Relaxed structures from a DFT study of these cases:
- an O vacancy with added N near the interface of amorphous HfO2 on amorphous InGa3Zn2O8
- an O vacancy near the interface of amorphous HfO2 on amorphous InGa3Zn2O8

They can include metastable forms and reference structures, such as a clean host or a free molecule. Learned potentials proposed many of the starting structures, and made any amorphous part.

A periodic cell (Ga30Hf40In10NO159Zn20, charge -1), relaxed in r2SCAN:
260
Lattice="11 0 0 0 11 0 0 0 25.96" pbc="T T T"
O 6.24 8.402 0.017
Ga 0.852 4.833 0.174
O 0.627 1.33 0.387
Ga 1.791 9.357 0.55
O 4.496 5.734 0.744
O 4.27 10.983 0.663
O 0.463 8.096 0.846
O 10.26 5.827 0.938
O 3.42 8.448 0.913
Zn 4.766 1.881 0.979
In 9.737 2.434 1.093
O 7.693 9.959 1.305
Zn 7.282 0.848 1.697
O 1.814 5.512 1.658
O 7.164 5.849 1.696
Zn 7.062 7.964 1.773
In 9.784 9.796 1.808
O 1.051 10.372 1.944
Ga 1.405 1.293 2.132
O 6.214 2.615 2.133
Zn 5.693 4.566 2.068
Ga 4.493 9.766 2.088
O 3.157 2.029 2.177
Ga 0.495 6.772 2.258
O 9.001 7.771 2.331
O 0.585 3.037 2.379
O 9.34 0.849 2.461
Ga 8.877 5.611 2.522
In 3.457 6.761 2.464
O 8.892 3.721 2.553
Zn 2.616 3.843 2.689
O 5.221 8.073 2.858
O 5.767 0.054 2.971
O 1.701 7.848 3.149
O 4.226 4.895 3.371
O 3.345 10.16 3.482
Zn 7.542 2.861 3.619
O 10.575 5.802 3.552
Zn 4.052 1.008 3.705
Ga 1.503 9.657 3.727
Ga 0.147 4.072 3.881
O 10.305 9.632 3.963
O 1.173 0.763 4.062
O 8.155 6.048 4.278
In 10.083 0.79 4.494
In 9.054 7.945 4.484
Ga 6.743 10.65 4.458
O 1.882 4.278 4.552
Ga 5.443 7.878 4.715
O 7.096 8.885 4.685
O 8.016 0.977 4.92
O 3.463 6.899 4.871
O 10.233 2.965 5.03
O 6.585 3.558 5.085
Ga 3.453 5.047 5.156
O 3.675 1.98 5.26
Ga 7.206 5.184 5.548
O 1.621 9.32 5.584
O 5.885 6.431 5.721
O 5.861 0.25 5.957
In 1.897 1.251 6.018
Ga 2.757 8.026 6.127
Zn 5.055 2.9 6.178
O 4.571 8.694 6.332
O 9.749 7.897 6.438
O 10.818 0.323 6.534
Zn 0.023 9.313 6.685
Ga 7.458 1.111 6.757
Ga 10.435 3.407 6.803
O 4.054 4.527 6.826
Ga 4.738 10.385 7.101
O 1.04 2.646 7.323
O 7.958 5.179 7.251
O 10.542 5.158 7.275
O 3.028 0.02 7.386
Zn 5.662 7.226 7.425
O 6.316 2.322 7.564
O 9.085 2.31 7.555
Ga 9.11 6.626 7.612
O 2.018 7.453 7.706
O 8.323 10.752 7.755
Ga 9.939 0.627 8.193
O 7.421 7.656 8.187
Zn 0.914 5.896 8.286
O 5.792 10.411 8.586
In 7.692 3.61 8.682
O 0.386 9.841 8.652
Ga 4.188 4.678 8.76
Ga 7.44 9.417 8.829
O 4.524 6.677 8.874
Ga 2.195 10.359 8.903
Zn 1.76 2.675 9.032
O 3.762 2.876 9.123
Zn 5.489 1.536 9.171
O 10.197 6.92 9.2
Ga 2.838 7.406 9.448
O 5.995 4.651 9.48
O 2.35 5.484 9.588
O 3.458 9.192 9.562
O 1.962 0.796 9.979
O 9.938 1.002 10.022
Ga 10.702 8.716 10.013
O 7.199 2.048 10.084
O 8.921 9.364 10.118
In 6.29 6.615 10.216
O 8.887 4.157 10.408
O 6.397 8.812 10.447
O 1.328 7.868 10.593
O 4.834 0.708 10.749
Ga 9.544 5.87 10.665
Ga 4.86 9.889 10.674
O 1.135 3.171 10.769
Ga 8.324 0.896 10.981
O 8.141 6.878 11.144
Zn 0.511 0.473 11.158
In 3.357 2.047 11.196
Ga 1.855 4.846 11.431
Zn 7.268 3.435 11.607
O 3.552 4.078 11.65
O 10.959 5.341 11.691
Ga 7.91 8.819 11.666
O 0.062 9.628 11.838
O 5.009 6.681 11.86
In 10.302 3.138 12.021
O 7.605 10.689 12.173
O 4.505 9.381 12.386
O 8.476 2.031 12.473
Ga 4.85 5.002 12.519
Ga 1.124 8.071 12.492
O 2.069 6.358 12.809
O 2.891 1.007 12.938
O 0.077 1.296 12.862
N 6.332 4.066 13.045
Zn 5.657 8.035 13.179
O 1.319 3.785 13.329
O 10.565 7.444 13.403
O 7.559 8.241 13.35
Zn 10.355 10.433 13.456
Zn 3.456 10.244 13.632
O 9.734 4.177 13.825
Hf 0.218 5.552 13.868
O 2.108 8.638 14.044
Hf 7.389 0.851 14.062
Hf 1.651 2.03 14.093
O 4.232 5.234 14.371
Zn 8.911 7.514 14.508
Hf 3.168 6.908 14.678
O 8.87 10.701 14.694
O 5.724 1.984 14.782
Hf 5.71 4.018 14.977
O 4.904 7.938 14.966
O 0.412 10.645 15.091
O 8.481 2.153 15.325
O 6.112 10.591 15.269
O 1.63 5.693 15.35
O 3.092 2.512 15.517
O 3.24 10.62 15.514
O 10.043 5.969 15.617
O 7.281 5.099 15.673
O 0.508 2.064 15.775
Hf 9.065 4.128 15.796
Hf 9.93 0.828 16.085
Hf 4.609 0.957 16.137
O 7.962 7.934 16.123
Hf 1.566 9.429 16.145
Hf 6.152 8.851 16.409
O 2.707 7.65 16.598
O 10.991 8.092 16.745
O 10.944 4.077 17.009
O 5.439 3.941 17.096
Hf 0.665 6.186 17.071
Hf 1.838 2.962 17.16
O 10.022 10.369 17.503
O 5.957 1.181 17.633
O 5.479 7.168 17.566
O 8.439 4.245 17.747
Hf 9.109 8.466 17.745
Hf 6.803 5.564 17.81
O 3.489 1.835 17.898
O 9.534 1.817 17.872
O 7.439 9.636 17.944
O 4.89 9.711 17.879
O 2.104 10.085 17.901
O 2.166 4.807 18.007
Hf 3.687 8.049 18.42
O 1.042 1.778 18.602
O 8.233 6.811 18.675
Hf 5.273 2.818 18.805
Hf 10.058 3.625 18.88
O 10.752 5.734 18.902
O 1.661 7.489 18.994
Hf 10.062 0.402 19.244
Hf 6.4 10.917 19.223
Hf 2.663 0.47 19.318
O 6.112 4.709 19.498
O 10.13 8.411 19.551
O 3.843 6.412 19.663
O 6.912 2.062 19.805
Hf 1.782 5.597 19.916
O 4.616 0.905 20.005
O 3.256 9.392 20.088
O 8.353 10.788 20.12
O 0.758 10.764 20.19
O 0.734 3.884 20.335
O 8.882 4.507 20.293
O 9.848 2.064 20.449
O 4.153 3.424 20.429
Hf 9.45 6.489 20.435
Hf 0.96 8.747 20.499
O 6.123 9.722 20.929
O 2.354 1.561 21.145
Hf 4.737 5.299 21.183
Hf 7.586 3.263 21.258
O 0.397 6.769 21.269
O 8.039 7.67 21.32
Hf 0.551 2.261 21.507
O 2.654 5.583 21.748
Hf 8.084 9.616 21.802
Hf 4.358 9.027 21.861
O 10.242 9.445 21.937
Hf 4.2 1.986 21.987
O 6.628 4.894 22.021
O 5.274 7.164 22.017
O 2.267 8.428 22.148
O 6.21 2.129 22.5
O 9.126 5.729 22.512
O 4.227 10.944 22.527
O 8.689 2.786 22.907
O 4.226 3.952 22.901
Hf 7.22 6.675 22.956
O 0.48 3.445 23.114
Hf 1.616 6.751 23.067
O 0.41 0.916 23.23
O 7.136 8.719 23.472
O 8.645 10.752 23.485
Hf 10.64 10.136 23.733
Hf 9.67 4.328 23.824
O 3.164 1.698 24.022
O 0.327 8.196 23.976
O 4.244 8.904 24.019
Hf 7.097 2.203 24.389
O 3.078 6.34 24.412
O 0.289 5.775 24.502
O 5.768 5.955 24.474
Hf 3.918 10.846 24.557
O 6.064 0.311 24.698
Hf 1.265 2.15 24.659
Hf 4.126 4.468 24.778
O 8.407 6.69 24.768
O 8.02 3.957 25.004
O 1.91 10.298 24.955
Hf 7.477 9.937 25.134
O 5.42 3.002 25.401
Hf 10.171 7.344 25.387
Hf 4.605 7.442 25.36
O 10.66 3.48 25.512
O 2.316 3.804 25.47
O 9.585 9.418 25.494
Zn 7.201 5.488 25.796
O 8.204 1.312 25.884

A periodic cell (Ga30Hf40In10NO159Zn20, net moment 1 μB), relaxed in r2SCAN:
260
Lattice="11 0 0 0 11 0 0 0 25.96" pbc="T T T"
O 6.307 8.383 0.027
Ga 0.866 4.842 0.211
O 0.627 1.319 0.355
Ga 1.831 9.336 0.559
O 4.512 5.739 0.734
O 4.295 10.981 0.663
O 0.616 7.977 0.772
O 10.269 5.815 0.95
O 3.477 8.457 0.929
Zn 4.768 1.885 0.995
In 9.72 2.443 1.085
O 7.689 9.964 1.348
Zn 7.274 0.859 1.737
O 1.839 5.504 1.693
O 7.184 5.877 1.704
Zn 7.093 7.975 1.823
In 9.785 9.843 1.839
O 1.024 10.349 1.915
Ga 1.397 1.293 2.114
O 6.22 2.616 2.143
Zn 5.733 4.575 2.116
Ga 4.523 9.768 2.107
O 3.153 2.03 2.166
Ga 0.507 6.77 2.273
O 9.087 7.8 2.303
O 0.577 3.034 2.356
O 9.338 0.877 2.474
O 8.877 3.716 2.548
Ga 8.895 5.596 2.525
In 3.47 6.784 2.492
Zn 2.646 3.845 2.685
O 5.246 8.077 2.898
O 5.772 0.057 3.004
O 1.693 7.861 3.167
O 4.247 4.918 3.372
O 3.331 10.175 3.447
Zn 7.568 2.833 3.645
O 10.58 5.79 3.558
Zn 4.045 1.008 3.698
Ga 1.498 9.671 3.731
Ga 0.177 4.065 3.875
O 1.185 0.769 4.039
O 10.336 9.663 3.979
O 8.139 6.093 4.243
In 10.104 0.819 4.51
O 1.909 4.272 4.533
In 9.11 7.95 4.471
Ga 6.763 10.647 4.482
O 7.15 8.884 4.668
Ga 5.498 7.875 4.763
O 8.029 0.996 4.92
O 3.473 6.92 4.885
O 10.244 2.98 5.025
O 6.58 3.59 5.057
Ga 3.458 5.073 5.149
O 3.701 1.935 5.28
Ga 7.234 5.201 5.531
O 1.693 9.385 5.598
O 5.899 6.422 5.774
O 5.919 0.215 6.009
In 1.935 1.171 6.03
Zn 5.078 2.902 6.153
Ga 2.817 8.071 6.153
O 9.89 7.865 6.38
O 4.63 8.691 6.362
O 10.849 0.324 6.532
Zn 0.074 9.329 6.681
Ga 7.507 1.101 6.775
Ga 10.492 3.417 6.797
O 4.044 4.517 6.8
O 8.066 5.17 7.187
Ga 4.797 10.361 7.157
O 1.083 2.615 7.296
O 10.63 5.16 7.274
O 3.092 0.01 7.445
O 6.351 2.329 7.539
Zn 5.773 7.163 7.526
O 9.143 2.308 7.552
Ga 9.169 6.649 7.565
O 2.099 7.529 7.754
O 8.373 10.766 7.782
O 7.551 7.712 8.05
Ga 9.993 0.633 8.216
Zn 0.975 5.981 8.247
In 7.756 3.62 8.632
Ga 4.228 4.715 8.69
O 0.41 9.878 8.661
O 5.841 10.382 8.656
Ga 7.49 9.382 8.826
O 4.575 6.688 8.948
Ga 2.231 10.363 8.949
Zn 1.762 2.702 9.01
Zn 5.509 1.602 9.144
O 3.764 2.942 9.145
O 10.248 6.952 9.161
O 6.048 4.684 9.275
Ga 2.913 7.435 9.523
O 2.374 5.521 9.592
O 3.482 9.231 9.683
O 1.959 0.823 9.989
O 7.266 2.008 10.038
Ga 10.716 8.728 9.993
O 9.985 1.03 10.063
O 8.942 9.402 10.12
O 8.993 4.122 10.336
In 6.238 6.457 10.497
O 6.414 8.722 10.465
Ga 9.579 5.857 10.584
O 1.339 7.889 10.603
O 4.867 0.782 10.716
Ga 4.962 9.941 10.667
O 1.125 3.194 10.751
Ga 8.355 0.829 10.952
O 8.22 6.905 11.082
Zn 0.552 0.481 11.218
In 3.35 2.077 11.152
Ga 1.812 4.891 11.348
Zn 7.311 3.335 11.545
O 10.973 5.389 11.662
Ga 7.936 8.753 11.652
O 3.447 4.066 11.787
O 0.055 9.64 11.84
O 4.627 6.935 11.896
In 10.306 3.117 11.97
N 6.325 4.777 12.016
O 7.701 10.628 12.185
O 8.351 2.016 12.483
Ga 4.61 5.216 12.538
Ga 1.098 8.08 12.481
O 4.742 9.703 12.48
O 2.012 6.349 12.827
O 2.837 1.074 12.891
O 0.029 1.303 12.925
Zn 5.608 8.15 13.176
O 7.527 8.166 13.343
O 1.165 3.751 13.398
O 10.565 7.484 13.445
Zn 10.278 10.401 13.438
O 9.555 4.244 13.643
Zn 3.383 10.316 13.569
Hf 0.145 5.539 13.822
Hf 7.365 0.778 14.031
O 2.141 8.693 13.989
Hf 1.667 2.042 14.144
O 4.212 5.252 14.343
Zn 8.915 7.558 14.522
Hf 3.099 6.955 14.652
O 8.8 10.641 14.726
O 5.649 1.913 14.788
O 4.885 7.898 14.968
O 0.261 10.521 15.107
O 6.9 4.685 15.212
O 8.484 2.088 15.271
Hf 5.103 3.768 15.344
O 1.566 5.748 15.311
O 6.125 10.486 15.253
O 3.011 10.839 15.432
O 3.092 2.862 15.523
Hf 8.732 4.122 15.532
O 9.93 5.874 15.556
O 0.611 1.904 15.866
Hf 9.904 0.808 16.084
O 7.963 7.809 16.193
Hf 1.506 9.436 16.164
Hf 4.703 0.561 16.272
Hf 6.154 8.721 16.378
O 2.668 7.706 16.564
O 10.903 8.058 16.764
O 10.929 4.021 16.99
Hf 0.517 6.106 16.999
Hf 1.807 2.971 17.218
O 5.249 4.046 17.262
O 8.311 4.368 17.535
O 4.722 9.792 17.488
O 5.434 7.208 17.63
O 9.954 10.388 17.555
O 6 1.201 17.702
Hf 9.074 8.493 17.812
O 3.47 1.794 17.898
O 9.485 1.845 17.863
O 2.07 10.089 17.914
O 2.102 4.86 17.98
Hf 6.746 5.628 18.003
O 7.335 9.616 17.996
Hf 3.598 8.098 18.416
O 1.004 1.745 18.664
Hf 9.954 3.669 18.791
O 8.131 6.867 18.775
Hf 5.226 2.776 18.904
O 10.666 5.78 18.86
O 1.639 7.567 19.05
Hf 6.534 0.01 19.343
Hf 10.135 0.489 19.252
Hf 2.664 0.472 19.358
O 6.055 4.734 19.58
O 10.075 8.405 19.596
O 3.794 6.424 19.659
O 6.938 2.105 19.861
Hf 1.746 5.655 19.892
O 4.651 0.931 20.02
O 3.421 9.445 20.029
O 8.737 4.533 20.143
O 0.782 10.749 20.214
O 8.433 10.824 20.168
O 0.661 3.938 20.256
O 9.815 2.133 20.466
O 4.124 3.427 20.476
Hf 9.426 6.462 20.456
Hf 0.868 8.752 20.567
O 6.194 9.782 20.992
O 2.343 1.609 21.148
Hf 4.683 5.32 21.233
Hf 7.622 3.295 21.342
O 0.365 6.763 21.29
O 8.075 7.679 21.372
Hf 0.541 2.363 21.5
O 2.61 5.568 21.738
Hf 4.386 9.048 21.863
Hf 8.146 9.622 21.867
O 5.293 7.183 22.01
O 10.284 9.461 21.98
Hf 4.178 2.013 22.059
O 6.591 4.89 22.06
O 2.298 8.422 22.101
O 9.092 5.603 22.406
O 6.201 2.15 22.52
O 4.203 10.957 22.528
O 4.203 3.984 22.938
O 8.675 2.812 22.995
Hf 7.234 6.657 22.958
O 0.45 3.502 23.117
Hf 1.633 6.753 23.087
O 0.424 0.948 23.22
O 7.242 8.691 23.538
O 8.7 10.759 23.532
Hf 10.698 10.165 23.788
Hf 9.624 4.404 23.925
O 3.16 1.705 24.034
O 0.328 8.195 23.965
O 4.289 8.915 24.019
Hf 7.09 2.188 24.424
O 3.115 6.369 24.399
O 0.317 5.784 24.517
O 5.807 5.972 24.484
Hf 1.251 2.191 24.65
Hf 3.918 10.847 24.568
O 6.065 0.294 24.676
O 8.536 6.465 24.687
Hf 4.135 4.491 24.833
O 1.914 10.263 24.945
O 8.031 3.887 25.141
Hf 7.505 9.972 25.185
O 5.41 2.994 25.407
Hf 10.203 7.356 25.412
Hf 4.651 7.46 25.377
O 10.677 3.489 25.527
O 2.324 3.823 25.483
O 9.625 9.404 25.546
Zn 7.2 5.472 25.819
O 8.193 1.237 25.891

A periodic cell (Ga30Hf40In10NO159Zn20, net moment 1 μB), relaxed in r2SCAN:
260
Lattice="11 0 0 0 11 0 0 0 25.96" pbc="T T T"
O 6.259 8.392 0.009
Ga 0.854 4.833 0.184
O 0.622 1.325 0.378
Ga 1.796 9.354 0.549
O 4.499 5.732 0.737
O 4.269 10.981 0.661
O 0.484 8.081 0.837
O 10.263 5.827 0.941
O 3.428 8.448 0.911
Zn 4.764 1.879 0.981
In 9.731 2.43 1.089
O 7.691 9.955 1.31
Zn 7.279 0.845 1.703
O 1.818 5.508 1.667
O 7.166 5.852 1.699
Zn 7.067 7.963 1.776
In 9.783 9.798 1.812
O 1.045 10.368 1.94
Ga 1.401 1.292 2.124
O 6.214 2.613 2.135
Zn 5.697 4.565 2.069
Ga 4.492 9.765 2.089
O 3.154 2.025 2.174
Ga 0.497 6.772 2.263
O 9.011 7.771 2.329
O 0.584 3.034 2.374
O 9.336 0.849 2.461
Ga 8.881 5.608 2.52
In 3.457 6.759 2.461
O 8.892 3.719 2.55
Zn 2.619 3.838 2.69
O 5.222 8.071 2.854
O 5.765 0.052 2.974
O 1.702 7.849 3.153
O 4.23 4.891 3.37
O 3.344 10.159 3.483
Zn 7.543 2.863 3.617
O 10.577 5.799 3.554
Zn 4.051 1.007 3.7
Ga 1.502 9.658 3.725
Ga 0.149 4.069 3.877
O 10.303 9.633 3.971
O 1.171 0.761 4.059
O 8.158 6.045 4.278
In 10.082 0.792 4.49
In 9.052 7.943 4.481
Ga 6.742 10.647 4.459
O 1.884 4.266 4.558
Ga 5.444 7.875 4.707
O 7.095 8.882 4.688
O 8.018 0.97 4.924
O 3.464 6.89 4.869
O 10.229 2.965 5.026
O 6.599 3.548 5.098
Ga 3.455 5.039 5.153
O 3.68 1.98 5.257
Ga 7.206 5.184 5.546
O 1.617 9.322 5.585
O 5.886 6.431 5.719
O 5.864 0.247 5.963
In 1.898 1.257 6.007
Ga 2.751 8.022 6.112
Zn 5.062 2.892 6.173
O 4.565 8.692 6.329
O 9.732 7.9 6.444
O 10.814 0.329 6.535
Zn 0.007 9.319 6.664
Ga 7.461 1.107 6.755
Ga 10.43 3.402 6.795
O 4.066 4.524 6.827
Ga 4.732 10.383 7.095
O 1.041 2.653 7.313
O 10.53 5.149 7.287
O 7.945 5.181 7.258
O 3.026 0.028 7.383
Zn 5.646 7.236 7.411
O 6.316 2.313 7.573
O 9.085 2.309 7.566
Ga 9.112 6.615 7.609
O 2.018 7.439 7.694
O 8.32 10.756 7.774
Ga 9.944 0.622 8.197
O 7.403 7.645 8.215
Zn 0.919 5.889 8.27
O 0.375 9.841 8.643
O 5.781 10.396 8.59
In 7.687 3.606 8.674
Ga 4.203 4.676 8.751
Ga 7.436 9.418 8.834
O 4.528 6.673 8.879
Ga 2.185 10.356 8.885
Zn 1.754 2.682 9.018
O 3.76 2.879 9.126
Zn 5.497 1.519 9.171
O 10.19 6.915 9.202
Ga 2.835 7.406 9.429
O 6 4.642 9.51
O 3.449 9.191 9.55
O 2.356 5.481 9.587
O 1.948 0.79 9.968
O 9.941 1.006 10.032
Ga 10.699 8.712 10
O 7.194 2.057 10.108
O 8.922 9.358 10.123
In 6.323 6.632 10.172
O 8.869 4.161 10.433
O 6.404 8.82 10.464
O 1.324 7.865 10.579
Ga 9.554 5.873 10.67
Ga 4.852 9.881 10.662
O 4.84 0.701 10.751
O 1.157 3.165 10.775
Ga 8.329 0.895 10.98
Zn 0.511 0.467 11.166
In 3.339 2.03 11.157
O 8.147 6.866 11.175
Ga 1.861 4.858 11.41
Zn 7.34 3.462 11.591
O 3.547 4.053 11.68
O 10.973 5.333 11.681
Ga 7.923 8.812 11.673
O 0.064 9.628 11.832
O 5.118 6.657 11.88
In 10.344 3.117 12.045
O 7.625 10.691 12.185
O 4.472 9.351 12.367
O 8.488 2.032 12.479
Ga 4.809 5.016 12.519
Ga 1.128 8.073 12.474
O 2.082 6.361 12.79
O 2.946 1.029 12.935
O 0.133 1.292 12.895
N 6.304 4.009 13.045
Zn 5.672 8.062 13.184
O 1.302 3.785 13.354
O 10.572 7.448 13.392
O 7.573 8.261 13.368
Zn 10.369 10.423 13.456
Zn 3.448 10.244 13.618
O 9.687 4.208 13.781
Hf 0.206 5.554 13.854
O 2.105 8.646 14.034
Hf 7.428 0.828 14.059
Hf 1.737 2.05 14.109
O 4.237 5.263 14.337
Zn 8.938 7.555 14.523
O 5.743 1.989 14.745
Hf 3.153 6.946 14.674
O 8.881 10.681 14.714
O 4.9 7.95 14.96
O 0.38 10.591 15.1
Hf 5.49 3.943 15.16
O 8.537 2.139 15.31
O 1.62 5.72 15.332
O 6.113 10.591 15.26
O 3.23 2.633 15.5
O 3.182 10.681 15.488
O 7.144 5.013 15.629
O 10.008 5.959 15.594
Hf 8.988 4.14 15.747
O 0.639 1.983 15.807
Hf 9.97 0.826 16.09
O 7.958 7.898 16.143
Hf 4.641 0.893 16.15
Hf 1.549 9.422 16.165
Hf 6.154 8.838 16.41
O 2.713 7.673 16.591
O 10.972 8.075 16.745
O 10.928 4.05 16.961
Hf 0.625 6.157 17.052
Hf 1.869 2.967 17.179
O 5.327 3.972 17.153
O 10.022 10.372 17.514
O 5.983 1.206 17.633
O 5.472 7.192 17.577
O 8.415 4.266 17.702
Hf 6.799 5.594 17.843
Hf 9.107 8.473 17.76
O 4.862 9.761 17.798
O 3.492 1.801 17.879
O 9.548 1.819 17.868
O 7.426 9.637 17.944
O 2.096 10.088 17.908
O 2.141 4.823 17.993
Hf 3.668 8.077 18.425
O 1.056 1.81 18.625
O 8.208 6.821 18.691
Hf 5.263 2.801 18.852
Hf 10.053 3.631 18.858
O 10.729 5.737 18.878
O 1.655 7.512 19
Hf 6.419 10.932 19.234
Hf 10.065 0.415 19.256
Hf 2.664 0.474 19.331
O 6.095 4.72 19.492
O 10.117 8.406 19.556
O 3.832 6.423 19.657
O 6.921 2.067 19.819
Hf 1.775 5.621 19.914
O 4.626 0.92 19.996
O 3.282 9.413 20.079
O 8.358 10.792 20.121
O 8.856 4.505 20.249
O 0.759 10.768 20.186
O 0.716 3.909 20.323
O 4.142 3.427 20.441
Hf 9.445 6.477 20.442
O 9.844 2.08 20.451
Hf 0.941 8.754 20.513
O 6.13 9.729 20.925
O 2.355 1.573 21.149
Hf 4.728 5.309 21.19
Hf 7.606 3.262 21.28
O 0.393 6.768 21.264
O 8.045 7.668 21.323
Hf 0.552 2.289 21.507
O 2.649 5.584 21.743
Hf 8.092 9.613 21.811
Hf 4.362 9.033 21.865
O 10.251 9.451 21.936
Hf 4.193 1.998 22.017
O 6.625 4.891 22.013
O 5.277 7.167 22.013
O 2.272 8.426 22.135
O 6.21 2.135 22.504
O 9.123 5.7 22.477
O 4.226 10.95 22.525
O 8.692 2.792 22.928
O 4.224 3.964 22.908
Hf 7.223 6.667 22.952
O 0.472 3.461 23.117
Hf 1.62 6.751 23.073
O 0.411 0.925 23.224
O 7.157 8.71 23.479
O 8.654 10.751 23.486
Hf 10.649 10.143 23.738
Hf 9.658 4.351 23.852
O 3.162 1.702 24.02
O 0.326 8.196 23.968
O 4.252 8.908 24.016
Hf 7.093 2.198 24.398
O 3.085 6.347 24.407
O 0.296 5.778 24.505
O 5.776 5.957 24.471
Hf 3.915 10.847 24.559
O 6.06 0.306 24.693
Hf 1.258 2.16 24.657
O 8.443 6.624 24.739
Hf 4.127 4.472 24.792
O 1.907 10.292 24.95
O 8.018 3.939 25.033
Hf 7.482 9.945 25.141
O 5.415 2.998 25.402
Hf 10.179 7.346 25.388
Hf 4.615 7.446 25.36
O 10.662 3.482 25.517
O 2.316 3.807 25.473
O 9.588 9.411 25.496
Zn 7.198 5.484 25.8
O 8.201 1.289 25.882
